Relaxed structures from a DFT study of Th at the Σ9 (114)[1-10] symmetric tilt grain boundary in fcc Ir

They can include metastable forms and reference structures, such as a clean host or a free molecule. Learned potentials proposed many of the starting structures, and made any amorphous part.

A slab (199 Ir and 1 Th atoms), relaxed in r2SCAN with the first 36 atoms held:
200
Lattice="10.8752 0 0 5.4376 11.5349 0 0 0 35.73" pbc="T T F"
Ir 2.04 4.224 15.573
Ir 4.759 4.224 15.573
Ir 7.477 4.224 15.573
Ir 10.196 4.224 15.573
Ir 6.118 8.422 16.151
Ir 8.837 8.422 16.151
Ir 11.555 8.422 16.151
Ir 14.274 8.422 16.151
Ir 2.04 1.862 16.715
Ir 4.759 1.862 16.715
Ir 7.477 1.862 16.715
Ir 10.196 1.862 16.715
Ir 4.759 6.303 17.214
Ir 7.477 6.303 17.214
Ir 10.196 6.303 17.214
Ir 12.915 6.303 17.214
Ir 4.759 9.906 17.844
Ir 7.477 9.906 17.844
Ir 10.196 9.906 17.844
Ir 12.915 9.906 17.844
Ir 3.399 4.138 17.882
Ir 6.118 4.138 17.882
Ir 8.837 4.138 17.882
Ir 11.555 4.138 17.882
Ir 0.68 0.536 18.513
Ir 3.399 0.536 18.513
Ir 6.118 0.536 18.513
Ir 8.837 0.536 18.513
Ir 6.118 7.629 19.012
Ir 8.837 7.629 19.012
Ir 11.555 7.629 19.012
Ir 14.274 7.629 19.012
Ir 2.04 2.655 19.575
Ir 4.759 2.655 19.575
Ir 7.477 2.655 19.575
Ir 10.196 2.655 19.575
Ir 3.401 1.842 6.5
Ir 6.119 1.842 6.5
Ir 8.838 1.842 6.5
Ir 11.557 1.842 6.5
Ir 7.48 11.047 7.016
Ir 10.198 11.046 7.016
Ir 12.917 11.047 7.016
Ir 15.636 11.046 7.016
Ir 2.041 4.01 7.608
Ir 4.76 4.011 7.608
Ir 7.479 4.01 7.608
Ir 10.198 4.01 7.608
Ir 6.119 8.862 7.997
Ir 8.838 8.862 7.997
Ir 11.557 8.862 7.997
Ir 14.276 8.862 7.998
Ir 2.041 1.547 8.663
Ir 4.759 1.547 8.662
Ir 7.478 1.547 8.663
Ir 10.197 1.547 8.662
Ir 3.401 6.059 8.78
Ir 6.12 6.059 8.78
Ir 8.839 6.059 8.78
Ir 11.558 6.059 8.78
Ir 7.479 10.555 9.517
Ir 10.198 10.555 9.517
Ir 12.917 10.555 9.517
Ir 15.635 10.555 9.517
Ir 3.4 3.507 9.859
Ir 6.119 3.507 9.859
Ir 8.838 3.507 9.859
Ir 11.556 3.507 9.859
Ir 4.759 7.958 10.163
Ir 7.478 7.958 10.163
Ir 10.196 7.958 10.163
Ir 12.915 7.958 10.163
Ir 0.681 0.902 10.874
Ir 3.4 0.902 10.874
Ir 6.119 0.902 10.874
Ir 8.838 0.902 10.874
Ir 4.759 5.462 11.095
Ir 7.477 5.462 11.095
Ir 10.196 5.462 11.095
Ir 12.915 5.462 11.094
Ir 6.119 9.915 11.723
Ir 8.837 9.915 11.723
Ir 11.556 9.915 11.723
Ir 14.275 9.915 11.723
Ir 2.041 2.855 12.109
Ir 4.759 2.855 12.109
Ir 7.478 2.855 12.109
Ir 10.197 2.855 12.109
Ir 6.119 7.39 12.468
Ir 8.837 7.39 12.468
Ir 11.556 7.39 12.469
Ir 14.275 7.39 12.469
Ir 2.041 0.29 13.168
Ir 4.759 0.289 13.167
Ir 7.478 0.289 13.168
Ir 10.197 0.29 13.167
Ir 3.399 4.8 13.339
Ir 6.118 4.8 13.34
Ir 8.837 4.8 13.34
Ir 11.556 4.8 13.339
Ir 4.759 9.324 14.005
Ir 7.478 9.324 14.005
Ir 10.197 9.323 14.005
Ir 12.916 9.323 14.005
Ir 3.4 2.228 14.402
Ir 6.118 2.228 14.401
Ir 8.837 2.227 14.402
Ir 11.556 2.228 14.402
Ir 4.759 6.699 14.641
Ir 7.478 6.699 14.641
Ir 10.196 6.699 14.641
Ir 12.915 6.699 14.641
Ir 6.117 11.207 15.567
Ir 8.836 11.207 15.567
Ir 11.555 11.208 15.564
Ir 14.273 11.208 15.564
Ir 4.758 5.439 20.162
Ir 7.477 5.441 20.153
Ir 10.195 5.438 20.162
Ir 12.914 5.439 20.168
Ir 6.117 9.984 20.152
Ir 8.836 9.985 20.152
Ir 11.556 9.985 20.152
Ir 14.273 9.986 20.151
Ir 0.681 0.928 21.083
Ir 3.398 0.927 21.083
Ir 6.113 0.933 21.086
Ir 8.842 0.933 21.086
Ir 4.756 7.989 21.325
Ir 7.477 7.994 21.324
Ir 10.199 7.989 21.324
Ir 12.915 7.99 21.326
Ir 3.396 3.553 21.727
Ir 6.116 3.558 21.723
Ir 8.839 3.558 21.723
Ir 11.558 3.553 21.727
Ir 7.477 10.56 22.39
Ir 10.198 10.562 22.377
Ir 12.914 10.566 22.381
Ir 15.631 10.561 22.377
Ir 3.398 6.052 22.567
Ir 6.119 6.051 22.555
Ir 8.837 6.051 22.555
Ir 11.558 6.051 22.566
Ir 4.769 1.617 23.246
Ir 7.478 1.621 23.247
Ir 10.186 1.617 23.246
Ir 2.041 1.623 23.257
Ir 6.105 8.609 23.613
Ir 8.851 8.608 23.613
Ir 11.56 8.623 23.619
Ir 14.271 8.623 23.619
Ir 2.04 4.131 24.047
Ir 4.747 4.139 24.028
Ir 7.478 4.147 24.009
Ir 10.208 4.138 24.027
Ir 6.117 11.225 24.618
Ir 8.838 11.224 24.617
Ir 11.553 11.233 24.629
Ir 14.277 11.233 24.628
Ir 4.757 6.67 24.849
Ir 7.478 6.67 24.846
Ir 10.199 6.67 24.849
Ir 12.916 6.657 24.857
Ir 6.116 2.206 25.542
Ir 8.839 2.206 25.543
Ir 3.395 2.211 25.573
Ir 11.56 2.212 25.572
Ir 7.478 9.23 25.829
Ir 4.76 9.288 25.868
Ir 10.195 9.288 25.868
Ir 12.916 9.292 25.871
Ir 6.114 4.804 26.202
Ir 8.842 4.804 26.202
Ir 3.368 4.783 26.259
Ir 11.589 4.784 26.259
Ir 2.042 0.226 26.909
Ir 7.479 0.311 26.93
Ir 4.746 0.326 26.962
Ir 10.213 0.325 26.962
Ir 11.558 7.334 27.048
Ir 14.273 7.334 27.049
Ir 6.115 7.317 27.06
Ir 8.841 7.317 27.06
Ir 4.817 3.088 27.73
Ir 7.478 3.088 27.735
Ir 10.139 3.088 27.73
Ir 6.112 9.771 28.123
Ir 8.845 9.771 28.123
Ir 11.56 9.812 28.11
Ir 14.271 9.811 28.11
Th 2.04 2.584 28.432
Ir 6.113 5.287 28.708
Ir 8.847 5.288 28.709
Ir 11.522 5.35 28.751
Ir 3.437 5.35 28.751
Ir 12.916 7.605 29.228
Ir 4.768 7.654 29.222
Ir 7.478 7.668 29.219
Ir 10.189 7.653 29.222

A slab (199 Ir and 1 Th atoms), relaxed in r2SCAN with the first 36 atoms held:
200
Lattice="10.8752 0 0 5.4376 11.5349 0 0 0 35.73" pbc="T T F"
Ir 2.04 4.224 15.573
Ir 4.759 4.224 15.573
Ir 7.477 4.224 15.573
Ir 10.196 4.224 15.573
Ir 6.118 8.422 16.151
Ir 8.837 8.422 16.151
Ir 11.555 8.422 16.151
Ir 14.274 8.422 16.151
Ir 2.04 1.862 16.715
Ir 4.759 1.862 16.715
Ir 7.477 1.862 16.715
Ir 10.196 1.862 16.715
Ir 4.759 6.303 17.214
Ir 7.477 6.303 17.214
Ir 10.196 6.303 17.214
Ir 12.915 6.303 17.214
Ir 4.759 9.906 17.844
Ir 7.477 9.906 17.844
Ir 10.196 9.906 17.844
Ir 12.915 9.906 17.844
Ir 3.399 4.138 17.882
Ir 6.118 4.138 17.882
Ir 8.837 4.138 17.882
Ir 11.555 4.138 17.882
Ir 0.68 0.536 18.513
Ir 3.399 0.536 18.513
Ir 6.118 0.536 18.513
Ir 8.837 0.536 18.513
Ir 6.118 7.629 19.012
Ir 8.837 7.629 19.012
Ir 11.555 7.629 19.012
Ir 14.274 7.629 19.012
Ir 2.04 2.655 19.575
Ir 4.759 2.655 19.575
Ir 7.477 2.655 19.575
Ir 10.196 2.655 19.575
Ir 3.4 1.842 6.5
Ir 6.119 1.842 6.5
Ir 8.838 1.842 6.5
Ir 11.557 1.842 6.5
Ir 7.479 11.046 7.016
Ir 10.198 11.047 7.016
Ir 12.917 11.047 7.016
Ir 15.636 11.047 7.016
Ir 2.041 4.01 7.608
Ir 4.76 4.01 7.608
Ir 7.479 4.011 7.608
Ir 10.198 4.01 7.608
Ir 6.119 8.861 7.997
Ir 8.838 8.862 7.997
Ir 11.557 8.862 7.997
Ir 14.275 8.862 7.997
Ir 2.04 1.547 8.662
Ir 4.759 1.547 8.662
Ir 7.478 1.547 8.662
Ir 10.197 1.547 8.662
Ir 3.401 6.059 8.78
Ir 6.12 6.059 8.78
Ir 8.839 6.059 8.78
Ir 11.558 6.059 8.78
Ir 7.479 10.556 9.517
Ir 10.198 10.556 9.517
Ir 12.916 10.556 9.517
Ir 15.635 10.556 9.517
Ir 3.4 3.507 9.859
Ir 6.119 3.507 9.859
Ir 8.837 3.507 9.859
Ir 11.556 3.507 9.859
Ir 4.758 7.958 10.163
Ir 7.477 7.958 10.163
Ir 10.196 7.958 10.163
Ir 12.915 7.958 10.163
Ir 0.681 0.902 10.874
Ir 3.4 0.902 10.874
Ir 6.119 0.902 10.874
Ir 8.838 0.902 10.874
Ir 4.759 5.462 11.094
Ir 7.477 5.462 11.094
Ir 10.196 5.462 11.094
Ir 12.915 5.461 11.095
Ir 6.118 9.915 11.723
Ir 8.837 9.915 11.723
Ir 11.556 9.915 11.723
Ir 14.275 9.915 11.723
Ir 2.04 2.855 12.109
Ir 4.759 2.855 12.109
Ir 7.478 2.855 12.109
Ir 10.197 2.855 12.109
Ir 6.118 7.39 12.469
Ir 8.837 7.39 12.468
Ir 11.556 7.39 12.469
Ir 14.275 7.39 12.468
Ir 2.041 0.29 13.167
Ir 4.759 0.29 13.167
Ir 7.478 0.29 13.167
Ir 10.197 0.29 13.167
Ir 3.399 4.801 13.339
Ir 6.118 4.801 13.339
Ir 8.837 4.801 13.339
Ir 11.555 4.801 13.339
Ir 4.759 9.323 14.004
Ir 7.478 9.323 14.004
Ir 10.197 9.323 14.004
Ir 12.916 9.323 14.005
Ir 3.399 2.228 14.401
Ir 6.118 2.228 14.401
Ir 8.837 2.228 14.401
Ir 11.556 2.228 14.401
Ir 4.759 6.699 14.642
Ir 7.478 6.699 14.641
Ir 10.196 6.699 14.641
Ir 12.915 6.699 14.641
Ir 6.117 11.206 15.567
Ir 8.836 11.208 15.561
Ir 11.555 11.209 15.568
Ir 14.274 11.208 15.561
Ir 4.757 5.438 20.163
Ir 7.478 5.44 20.164
Ir 10.197 5.438 20.165
Ir 12.913 5.439 20.165
Ir 6.117 9.987 20.152
Ir 8.837 9.986 20.151
Ir 11.555 9.984 20.154
Ir 14.274 9.986 20.151
Ir 0.68 0.926 21.078
Ir 3.397 0.926 21.082
Ir 6.118 0.926 21.08
Ir 8.839 0.926 21.082
Ir 4.755 7.997 21.336
Ir 7.481 7.997 21.336
Ir 10.2 7.996 21.331
Ir 12.912 7.996 21.331
Ir 3.4 3.554 21.717
Ir 6.118 3.556 21.719
Ir 8.837 3.553 21.717
Ir 11.556 3.558 21.72
Ir 7.476 10.565 22.384
Ir 10.198 10.564 22.39
Ir 12.912 10.564 22.39
Ir 15.635 10.565 22.385
Ir 3.391 6.055 22.559
Ir 6.119 6.053 22.565
Ir 8.846 6.054 22.559
Ir 11.556 6.063 22.576
Ir 2.036 1.62 23.243
Ir 4.756 1.616 23.248
Ir 7.481 1.617 23.247
Ir 10.201 1.619 23.243
Ir 6.118 8.614 23.615
Ir 8.834 8.613 23.606
Ir 11.556 8.631 23.648
Ir 14.278 8.613 23.606
Ir 2.044 4.147 24.003
Ir 4.758 4.149 23.996
Ir 7.479 4.148 23.997
Ir 10.192 4.147 24.004
Ir 6.118 11.222 24.642
Ir 8.832 11.219 24.63
Ir 14.28 11.219 24.63
Ir 11.556 11.211 24.652
Ir 4.748 6.671 24.858
Ir 7.489 6.671 24.858
Ir 10.21 6.675 24.874
Ir 12.903 6.675 24.874
Ir 3.378 2.212 25.521
Ir 6.118 2.206 25.536
Ir 8.858 2.212 25.521
Ir 11.556 2.195 25.558
Ir 4.753 9.261 25.847
Ir 7.484 9.26 25.846
Ir 10.218 9.301 25.952
Ir 12.895 9.301 25.953
Ir 3.399 4.786 26.209
Ir 6.119 4.791 26.199
Ir 8.839 4.787 26.208
Ir 11.557 4.752 26.212
Ir 2.046 0.28 26.933
Ir 10.194 0.28 26.933
Ir 4.76 0.355 26.886
Ir 7.479 0.355 26.884
Ir 6.118 7.312 27.062
Ir 8.861 7.32 27.072
Ir 11.556 7.329 27.121
Ir 14.251 7.32 27.071
Ir 2.051 3.058 27.715
Ir 4.757 3.082 27.72
Ir 7.481 3.082 27.72
Ir 10.187 3.058 27.715
Ir 6.12 9.779 28.145
Ir 8.756 9.728 28.159
Ir 14.358 9.728 28.159
Ir 3.428 5.217 28.716
Ir 6.12 5.242 28.698
Ir 8.812 5.216 28.716
Ir 11.558 5.247 28.716
Th 11.557 10.095 28.824
Ir 4.774 7.577 29.236
Ir 7.464 7.578 29.236
Ir 10.169 7.465 29.293
Ir 12.944 7.466 29.293

A slab (199 Ir and 1 Th atoms), relaxed in r2SCAN with the first 36 atoms held:
200
Lattice="10.8752 0 0 5.4376 11.5349 0 0 0 35.73" pbc="T T F"
Ir 2.04 4.224 15.573
Ir 4.759 4.224 15.573
Ir 7.477 4.224 15.573
Ir 10.196 4.224 15.573
Ir 6.118 8.422 16.151
Ir 8.837 8.422 16.151
Ir 11.555 8.422 16.151
Ir 14.274 8.422 16.151
Ir 2.04 1.862 16.715
Ir 4.759 1.862 16.715
Ir 7.477 1.862 16.715
Ir 10.196 1.862 16.715
Ir 4.759 6.303 17.214
Ir 7.477 6.303 17.214
Ir 10.196 6.303 17.214
Ir 12.915 6.303 17.214
Ir 4.759 9.906 17.844
Ir 7.477 9.906 17.844
Ir 10.196 9.906 17.844
Ir 12.915 9.906 17.844
Ir 3.399 4.138 17.882
Ir 6.118 4.138 17.882
Ir 8.837 4.138 17.882
Ir 11.555 4.138 17.882
Ir 0.68 0.536 18.513
Ir 3.399 0.536 18.513
Ir 6.118 0.536 18.513
Ir 8.837 0.536 18.513
Ir 6.118 7.629 19.012
Ir 8.837 7.629 19.012
Ir 11.555 7.629 19.012
Ir 14.274 7.629 19.012
Ir 2.04 2.655 19.575
Ir 4.759 2.655 19.575
Ir 7.477 2.655 19.575
Ir 10.196 2.655 19.575
Ir 3.401 1.842 6.5
Ir 6.12 1.842 6.5
Ir 8.838 1.842 6.5
Ir 11.557 1.842 6.5
Ir 7.48 11.047 7.017
Ir 10.199 11.047 7.017
Ir 12.917 11.047 7.017
Ir 15.636 11.047 7.017
Ir 2.041 4.011 7.609
Ir 4.76 4.011 7.609
Ir 7.479 4.011 7.609
Ir 10.198 4.011 7.609
Ir 6.119 8.862 7.998
Ir 8.838 8.862 7.998
Ir 11.557 8.862 7.998
Ir 14.276 8.862 7.998
Ir 2.041 1.548 8.663
Ir 4.759 1.548 8.663
Ir 7.478 1.548 8.663
Ir 10.197 1.548 8.663
Ir 3.401 6.06 8.781
Ir 6.12 6.06 8.781
Ir 8.839 6.06 8.781
Ir 11.558 6.06 8.781
Ir 7.479 10.556 9.518
Ir 10.198 10.556 9.518
Ir 12.916 10.556 9.518
Ir 15.635 10.556 9.518
Ir 3.4 3.508 9.859
Ir 6.119 3.508 9.859
Ir 8.838 3.507 9.86
Ir 11.556 3.507 9.859
Ir 4.759 7.958 10.163
Ir 7.478 7.958 10.163
Ir 10.196 7.959 10.163
Ir 12.915 7.959 10.163
Ir 0.681 0.902 10.875
Ir 3.4 0.902 10.875
Ir 6.119 0.902 10.875
Ir 8.838 0.902 10.875
Ir 4.759 5.462 11.095
Ir 7.478 5.462 11.095
Ir 10.196 5.462 11.095
Ir 12.915 5.462 11.095
Ir 6.119 9.915 11.723
Ir 8.837 9.915 11.723
Ir 11.556 9.915 11.723
Ir 14.275 9.915 11.723
Ir 2.041 2.856 12.109
Ir 4.759 2.855 12.109
Ir 7.478 2.855 12.109
Ir 10.197 2.855 12.109
Ir 6.119 7.391 12.469
Ir 8.838 7.391 12.469
Ir 11.556 7.391 12.469
Ir 14.275 7.391 12.469
Ir 2.041 0.29 13.168
Ir 4.76 0.29 13.169
Ir 7.478 0.29 13.169
Ir 10.197 0.29 13.168
Ir 3.399 4.801 13.339
Ir 6.118 4.801 13.339
Ir 8.837 4.801 13.339
Ir 11.555 4.801 13.339
Ir 4.759 9.324 14.005
Ir 7.478 9.324 14.005
Ir 10.197 9.324 14.005
Ir 12.916 9.324 14.006
Ir 3.4 2.228 14.402
Ir 6.119 2.228 14.402
Ir 8.837 2.228 14.402
Ir 11.556 2.228 14.402
Ir 4.759 6.699 14.642
Ir 7.478 6.699 14.642
Ir 10.197 6.699 14.642
Ir 12.915 6.698 14.642
Ir 6.118 11.209 15.566
Ir 8.836 11.209 15.566
Ir 11.554 11.208 15.569
Ir 14.275 11.208 15.57
Ir 4.758 5.44 20.149
Ir 10.196 5.439 20.15
Ir 7.477 5.441 20.161
Ir 12.915 5.433 20.156
Ir 6.119 9.987 20.152
Ir 8.835 9.987 20.152
Ir 11.551 9.988 20.159
Ir 14.279 9.988 20.159
Ir 0.683 0.93 21.088
Ir 3.397 0.93 21.088
Ir 6.116 0.933 21.085
Ir 8.839 0.933 21.084
Ir 4.763 7.989 21.324
Ir 7.478 7.997 21.334
Ir 10.192 7.989 21.324
Ir 12.916 7.991 21.324
Ir 3.398 3.55 21.727
Ir 6.121 3.556 21.713
Ir 8.834 3.555 21.713
Ir 11.557 3.551 21.726
Ir 7.477 10.568 22.392
Ir 10.195 10.566 22.377
Ir 12.915 10.564 22.377
Ir 15.634 10.566 22.377
Ir 6.116 6.048 22.554
Ir 8.84 6.048 22.554
Ir 3.398 6.056 22.553
Ir 11.559 6.056 22.552
Ir 2.04 1.611 23.284
Ir 4.755 1.623 23.262
Ir 7.478 1.622 23.259
Ir 10.201 1.623 23.263
Ir 6.121 8.63 23.624
Ir 8.835 8.629 23.625
Ir 11.553 8.626 23.614
Ir 14.277 8.627 23.613
Ir 2.04 4.142 24.014
Ir 4.762 4.149 23.995
Ir 7.478 4.149 23.996
Ir 10.193 4.149 23.995
Ir 6.128 11.226 24.649
Ir 8.827 11.226 24.648
Ir 11.557 11.223 24.605
Ir 14.273 11.223 24.605
Ir 4.769 6.677 24.839
Ir 7.478 6.665 24.84
Ir 10.188 6.677 24.839
Ir 12.916 6.676 24.843
Ir 3.383 2.178 25.576
Ir 6.109 2.183 25.564
Ir 8.845 2.182 25.564
Ir 11.573 2.178 25.575
Ir 4.779 9.286 25.872
Ir 7.478 9.294 25.899
Ir 10.176 9.286 25.873
Ir 12.916 9.276 25.864
Ir 3.416 4.82 26.192
Ir 6.119 4.772 26.197
Ir 8.838 4.771 26.197
Ir 11.54 4.82 26.193
Ir 4.787 0.273 26.934
Ir 10.172 0.275 26.935
Ir 7.479 0.291 26.959
Ir 6.128 7.278 27.053
Ir 8.828 7.279 27.053
Ir 11.552 7.323 27.055
Ir 14.279 7.323 27.054
Ir 4.746 3.078 27.721
Ir 7.478 3.075 27.721
Ir 10.211 3.078 27.721
Ir 2.04 3.232 27.761
Ir 11.572 9.771 28.126
Ir 14.261 9.771 28.126
Th 2.043 0.601 28.176
Ir 6.052 9.708 28.162
Ir 8.905 9.709 28.162
Ir 3.432 5.319 28.72
Ir 6.125 5.255 28.704
Ir 8.833 5.255 28.704
Ir 11.527 5.32 28.721
Ir 4.758 7.582 29.239
Ir 7.478 7.582 29.233
Ir 10.199 7.582 29.239
Ir 12.916 7.585 29.23

A slab (200 Ir and 1 Th atoms), relaxed in r2SCAN with the first 36 atoms held:
201
Lattice="10.8752 0 0 5.4376 11.5349 0 0 0 35.73" pbc="T T F"
Ir 2.04 4.224 15.573
Ir 4.759 4.224 15.573
Ir 7.477 4.224 15.573
Ir 10.196 4.224 15.573
Ir 6.118 8.422 16.151
Ir 8.837 8.422 16.151
Ir 11.555 8.422 16.151
Ir 14.274 8.422 16.151
Ir 2.04 1.862 16.715
Ir 4.759 1.862 16.715
Ir 7.477 1.862 16.715
Ir 10.196 1.862 16.715
Ir 4.759 6.303 17.214
Ir 7.477 6.303 17.214
Ir 10.196 6.303 17.214
Ir 12.915 6.303 17.214
Ir 4.759 9.906 17.844
Ir 7.477 9.906 17.844
Ir 10.196 9.906 17.844
Ir 12.915 9.906 17.844
Ir 3.399 4.138 17.882
Ir 6.118 4.138 17.882
Ir 8.837 4.138 17.882
Ir 11.555 4.138 17.882
Ir 0.68 0.536 18.513
Ir 3.399 0.536 18.513
Ir 6.118 0.536 18.513
Ir 8.837 0.536 18.513
Ir 6.118 7.629 19.012
Ir 8.837 7.629 19.012
Ir 11.555 7.629 19.012
Ir 14.274 7.629 19.012
Ir 2.04 2.655 19.575
Ir 4.759 2.655 19.575
Ir 7.477 2.655 19.575
Ir 10.196 2.655 19.575
Ir 3.401 1.843 6.501
Ir 6.119 1.843 6.501
Ir 8.838 1.843 6.501
Ir 11.557 1.843 6.501
Ir 7.48 11.047 7.017
Ir 10.198 11.047 7.017
Ir 12.917 11.047 7.017
Ir 15.636 11.047 7.017
Ir 2.041 4.011 7.609
Ir 4.76 4.011 7.609
Ir 7.479 4.011 7.609
Ir 10.198 4.011 7.609
Ir 6.119 8.863 7.998
Ir 8.838 8.863 7.998
Ir 11.557 8.863 7.998
Ir 14.276 8.863 7.998
Ir 2.04 1.548 8.664
Ir 4.759 1.548 8.664
Ir 7.478 1.548 8.664
Ir 10.197 1.548 8.664
Ir 3.401 6.06 8.781
Ir 6.12 6.06 8.781
Ir 8.839 6.06 8.781
Ir 11.558 6.06 8.781
Ir 7.479 10.556 9.518
Ir 10.198 10.556 9.518
Ir 12.916 10.556 9.518
Ir 15.635 10.556 9.518
Ir 3.4 3.508 9.86
Ir 6.119 3.508 9.86
Ir 8.837 3.508 9.86
Ir 11.556 3.508 9.86
Ir 4.759 7.959 10.164
Ir 7.477 7.959 10.164
Ir 10.196 7.959 10.164
Ir 12.915 7.959 10.164
Ir 0.681 0.903 10.875
Ir 3.4 0.903 10.875
Ir 6.119 0.903 10.875
Ir 8.838 0.903 10.875
Ir 4.759 5.463 11.095
Ir 7.477 5.462 11.095
Ir 10.196 5.462 11.095
Ir 12.915 5.462 11.095
Ir 6.119 9.915 11.724
Ir 8.837 9.915 11.724
Ir 11.556 9.915 11.724
Ir 14.275 9.915 11.724
Ir 2.041 2.856 12.11
Ir 4.759 2.855 12.11
Ir 7.478 2.855 12.109
Ir 10.197 2.856 12.11
Ir 6.119 7.391 12.469
Ir 8.837 7.391 12.469
Ir 11.556 7.391 12.469
Ir 14.275 7.391 12.469
Ir 2.041 0.29 13.168
Ir 4.76 0.29 13.169
Ir 7.478 0.29 13.169
Ir 10.197 0.29 13.169
Ir 3.399 4.801 13.339
Ir 6.118 4.801 13.34
Ir 8.836 4.801 13.34
Ir 11.555 4.801 13.34
Ir 4.759 9.324 14.006
Ir 7.478 9.324 14.006
Ir 10.197 9.324 14.005
Ir 12.916 9.324 14.006
Ir 3.4 2.228 14.402
Ir 6.118 2.228 14.402
Ir 8.837 2.228 14.402
Ir 11.556 2.228 14.402
Ir 4.758 6.699 14.642
Ir 7.478 6.699 14.642
Ir 10.196 6.699 14.642
Ir 12.915 6.699 14.642
Ir 6.117 11.208 15.568
Ir 8.835 11.208 15.566
Ir 11.555 11.207 15.571
Ir 14.274 11.209 15.566
Ir 4.758 5.442 20.159
Ir 7.477 5.441 20.16
Ir 10.195 5.435 20.156
Ir 12.915 5.436 20.158
Ir 6.118 9.985 20.152
Ir 8.834 9.986 20.153
Ir 11.555 9.985 20.16
Ir 14.277 9.986 20.153
Ir 0.68 0.93 21.085
Ir 3.401 0.93 21.083
Ir 6.118 0.933 21.081
Ir 8.835 0.93 21.083
Ir 4.76 7.997 21.328
Ir 7.476 7.997 21.328
Ir 10.195 7.991 21.328
Ir 12.917 7.991 21.328
Ir 3.4 3.553 21.722
Ir 6.119 3.56 21.718
Ir 8.837 3.553 21.722
Ir 11.556 3.555 21.724
Ir 7.478 10.565 22.383
Ir 10.203 10.564 22.376
Ir 12.908 10.564 22.376
Ir 15.633 10.565 22.384
Ir 3.401 6.053 22.556
Ir 6.119 6.058 22.555
Ir 8.837 6.053 22.556
Ir 11.556 6.056 22.562
Ir 2.038 1.618 23.261
Ir 4.76 1.625 23.254
Ir 7.477 1.624 23.254
Ir 10.2 1.618 23.261
Ir 6.118 8.626 23.637
Ir 8.841 8.625 23.622
Ir 11.556 8.62 23.62
Ir 14.272 8.625 23.622
Ir 2.036 4.142 24.017
Ir 4.758 4.146 24.006
Ir 7.479 4.146 24.006
Ir 10.2 4.142 24.017
Ir 6.119 11.22 24.626
Ir 8.852 11.216 24.596
Ir 11.556 11.229 24.635
Ir 14.26 11.217 24.597
Ir 4.764 6.672 24.842
Ir 7.474 6.672 24.843
Ir 10.195 6.668 24.848
Ir 12.917 6.668 24.848
Ir 3.402 2.197 25.553
Ir 6.118 2.204 25.57
Ir 8.834 2.198 25.553
Ir 11.556 2.205 25.559
Ir 4.769 9.296 25.891
Ir 7.468 9.296 25.891
Ir 10.187 9.284 25.879
Ir 12.925 9.284 25.88
Ir 3.403 4.808 26.203
Ir 6.119 4.771 26.212
Ir 8.835 4.808 26.203
Ir 11.557 4.794 26.231
Ir 4.761 0.294 26.931
Ir 7.478 0.294 26.93
Ir 2.074 0.333 27.008
Ir 10.165 0.334 27.009
Ir 6.119 7.293 27.047
Ir 8.829 7.319 27.058
Ir 11.556 7.317 27.054
Ir 14.284 7.319 27.058
Ir 4.758 3.088 27.732
Ir 7.481 3.088 27.732
Ir 2.052 3.032 27.775
Ir 10.187 3.031 27.775
Ir 8.852 9.779 28.146
Ir 11.557 9.774 28.125
Ir 14.263 9.779 28.146
Ir 6.119 9.813 28.227
Ir 3.399 5.273 28.704
Ir 6.12 5.291 28.711
Ir 8.841 5.273 28.704
Ir 11.558 5.285 28.728
Ir 4.767 7.617 29.223
Ir 7.471 7.617 29.223
Ir 10.2 7.603 29.222
Ir 12.914 7.603 29.221
Th 0.685 0.963 29.327
